Relaxed structures: P63/mmc Ti(0001) on F-43m AlSb(111)B

9 cells of Ti(0001) on 4 of AlSb(111)B, with [2-1-10] along [10-1]; the film is strained by −0.8% and −0.8% in the plane and +0.6% along its normal. The learned potential PET-MAD placed the film on the substrate, for up to three pairs of terminations. DFT then relaxed up to 6 Å on each side of the interface, with the rest of the substrate held and the rest of the film rigid, and the same atoms of each slab alone.

The strained slab of P63/mmc Ti(0001) alone (Ti45), relaxed in r2SCAN+rVV10:
45
Lattice="8.7189 0 0 4.3594 7.5508 0 0 0 22.4" pbc="T T F"
Ti 3.62 2.082 6.665
Ti 6.528 2.078 6.665
Ti 9.432 2.08 6.66
Ti 5.073 4.596 6.66
Ti 7.979 4.597 6.664
Ti 10.886 4.598 6.664
Ti 6.529 7.114 6.664
Ti 9.431 7.112 6.66
Ti 12.34 7.114 6.664
Ti 2.178 1.249 8.829
Ti 5.085 1.247 8.828
Ti 7.994 1.249 8.831
Ti 3.634 3.767 8.83
Ti 6.537 3.765 8.828
Ti 9.445 3.764 8.828
Ti 5.086 6.281 8.828
Ti 7.993 6.282 8.831
Ti 10.897 6.284 8.829
Ti 3.65 2.092 11.201
Ti 6.556 2.092 11.201
Ti 9.462 2.092 11.201
Ti 5.103 4.609 11.201
Ti 8.009 4.609 11.201
Ti 10.915 4.609 11.201
Ti 6.556 7.126 11.201
Ti 9.462 7.126 11.201
Ti 12.369 7.126 11.201
Ti 2.196 1.253 13.576
Ti 5.102 1.253 13.576
Ti 8.009 1.253 13.576
Ti 3.649 3.77 13.576
Ti 6.556 3.77 13.576
Ti 9.462 3.77 13.576
Ti 5.102 6.287 13.576
Ti 8.009 6.287 13.576
Ti 10.915 6.287 13.576
Ti 3.64 2.09 15.756
Ti 6.546 2.09 15.756
Ti 9.452 2.09 15.756
Ti 5.093 4.607 15.756
Ti 7.999 4.607 15.756
Ti 10.905 4.607 15.756
Ti 6.546 7.124 15.756
Ti 9.452 7.124 15.756
Ti 12.358 7.124 15.756

The interface (Al28Sb28Ti45), relaxed in r2SCAN+rVV10:
101
Lattice="8.7189 0 0 4.3594 7.5508 0 0 0 48" pbc="T T F"
Sb 4.366 0.295 7.449
Sb 2.45 3.615 7.448
Sb 6.287 3.62 7.45
Al 8.725 2.696 7.492
Al 6.704 6.192 7.489
Al 10.739 6.187 7.496
Sb 4.363 7.543 7.582
Al 4.37 0.004 10.136
Al 2.187 3.78 10.134
Al 6.548 3.781 10.134
Al 0.009 0.005 10.29
Sb 2.207 1.273 11.099
Sb 6.532 1.274 11.099
Sb 4.367 5.019 11.098
Sb 8.728 5.04 11.076
Al 2.18 1.258 13.753
Al 6.539 1.258 13.753
Al 4.359 5.034 13.753
Al 8.719 5.034 13.753
Sb 4.359 2.517 14.643
Sb 8.719 2.517 14.643
Sb 6.539 6.292 14.643
Sb 10.899 6.292 14.643
Al 4.359 2.517 17.313
Al 8.719 2.517 17.313
Al 6.539 6.292 17.313
Al 10.899 6.292 17.313
Sb 0 0 18.203
Sb 4.359 0 18.203
Sb 2.18 3.775 18.203
Sb 6.539 3.775 18.203
Al 0 0 20.872
Al 4.359 0 20.872
Al 2.18 3.775 20.872
Al 6.539 3.775 20.872
Sb 2.18 1.258 21.762
Sb 6.539 1.258 21.762
Sb 4.359 5.034 21.762
Sb 8.719 5.034 21.762
Al 2.18 1.258 24.432
Al 6.539 1.258 24.432
Al 4.359 5.034 24.432
Al 8.719 5.034 24.432
Sb 4.342 2.521 25.209
Sb 8.746 2.525 25.268
Sb 10.908 6.293 25.279
Sb 6.545 6.267 25.52
Al 4.166 2.402 27.794
Al 8.882 2.657 27.894
Al 11.106 6.54 27.876
Sb 4.493 0.063 28.974
Sb 0.177 0.207 29.018
Sb 6.36 3.021 29.12
Sb 2.549 4.072 29.081
Al 8.629 4.729 29.423
Al 6.326 5.88 29.355
Ti 11.125 6.627 30.866
Ti 2.448 1.615 31.148
Ti 8.168 1.785 31.309
Ti 4.127 4.25 31.375
Ti 8.282 6.573 31.435
Ti 5.402 1.595 31.462
Ti 6.873 4.288 31.494
Ti 5.275 6.75 31.633
Ti 9.84 4.135 31.669
Ti 3.806 2.524 33.525
Ti 2.59 0.025 33.634
Ti 8.129 0.052 33.574
Ti 9.739 2.297 33.618
Ti 11.338 5.095 33.594
Ti 9.78 7.428 33.583
Ti 6.855 2.537 33.668
Ti 5.403 4.96 33.746
Ti 8.279 5.008 33.76
Ti 2.495 1.642 35.982
Ti 5.401 1.642 35.982
Ti 8.307 1.642 35.982
Ti 3.948 4.159 35.982
Ti 6.854 4.159 35.982
Ti 9.761 4.159 35.982
Ti 5.401 6.676 35.982
Ti 8.307 6.676 35.982
Ti 11.214 6.676 35.982
Ti 3.948 2.481 38.357
Ti 6.854 2.481 38.357
Ti 9.76 2.481 38.357
Ti 5.401 4.998 38.357
Ti 8.307 4.998 38.357
Ti 11.213 4.998 38.357
Ti 6.854 7.515 38.357
Ti 9.76 7.515 38.357
Ti 12.666 7.515 38.357
Ti 2.485 1.644 40.537
Ti 5.391 1.644 40.537
Ti 8.297 1.644 40.537
Ti 3.938 4.161 40.537
Ti 6.844 4.161 40.537
Ti 9.751 4.161 40.537
Ti 5.391 6.678 40.537
Ti 8.297 6.678 40.537
Ti 11.204 6.678 40.537
